Relaxed crystal structures

Ho2RhSi3 (P63/mmc), relaxed in r2SCAN:
{"group": "P6_3/mmc", "cell": {"a": 8.114, "c": 7.844}, "sites": [["Ho", "2b", 0, 0, 0.25], ["Ho", "6h", 0.4921, 0.9842, 0.25], ["Rh", "4f", "1/3", "2/3", 0.5312], ["Si", "12k", 0.167, 0.334, 0.5003]]}

LaRhSi (P213), relaxed in PBEsol:
{"group": "P2_13", "cell": {"a": 6.334}, "sites": [["La", "4a", 0.1377, 0.1377, 0.1377], ["Rh", "4a", 0.4233, 0.4233, 0.4233], ["Si", "4a", 0.8394, 0.8394, 0.8394]]}

AcRhSi (P213), relaxed in r2SCAN:
{"group": "P2_13", "cell": {"a": 6.524}, "sites": [["Ac", "4a", 0.1449, 0.1449, 0.1449], ["Rh", "4a", 0.4163, 0.4163, 0.4163], ["Si", "4a", 0.8444, 0.8444, 0.8444]]}

Ca2RhSi3 (P6/mmm), relaxed in r2SCAN:
{"group": "P6/mmm", "cell": {"a": 8.136, "c": 4.294}, "sites": [["Ca", "1a", 0, 0, 0], ["Ca", "3f", 0.5, 0, 0], ["Rh", "2d", "1/3", "2/3", 0.5], ["Si", "6m", 0.1684, 0.3368, 0.5]]}

La2RhSi2 (C2/m), relaxed in r2SCAN:
{"group": "C2/m", "cell": {"a": 11.817, "b": 4.277, "c": 10.454, "beta": 119.65}, "sites": [["La", "4i", -0.0053, 0, 0.3313], ["La", "4i", 0.1835, 0, 0.0955], ["Rh", "4i", 0.2811, 0, 0.6204], ["Si", "4i", 0.3264, 0, 0.4242], ["Si", "4i", 0.5094, 0, 0.1295]]}

Sm2RhSi2 (C2/m), relaxed in r2SCAN:
{"group": "C2/m", "cell": {"a": 10.899, "b": 4.25, "c": 10.24, "beta": 119.32}, "sites": [["Sm", "4i", -0.0046, 0, 0.3227], ["Sm", "4i", 0.186, 0, 0.1025], ["Rh", "4i", 0.2727, 0, 0.6181], ["Si", "4i", 0.3505, 0, 0.4336], ["Si", "4i", 0.4987, 0, 0.125]]}

La3Rh4Si4 (I4/mmm), relaxed in r2SCAN:
{"group": "I4/mmm", "cell": {"a": 4.099, "c": 25.975}, "sites": [["La", "2a", 0, 0, 0], ["La", "4e", 0, 0, 0.3034], ["Rh", "8g", 0, 0.5, 0.1004], ["Si", "4e", 0, 0, 0.4483], ["Si", "4e", 0, 0, 0.1495]]}

CaRhSi (P21/c), relaxed in r2SCAN:
{"group": "P2_1/c", "cell": {"a": 5.827, "b": 5.694, "c": 7.593, "beta": 114.39}, "sites": [["Ca", "4e", 0.2991, 0.6303, 0.1144], ["Rh", "4e", 0.1074, 0.1117, 0.1932], ["Si", "4e", 0.2622, 0.1269, 0.9562]]}
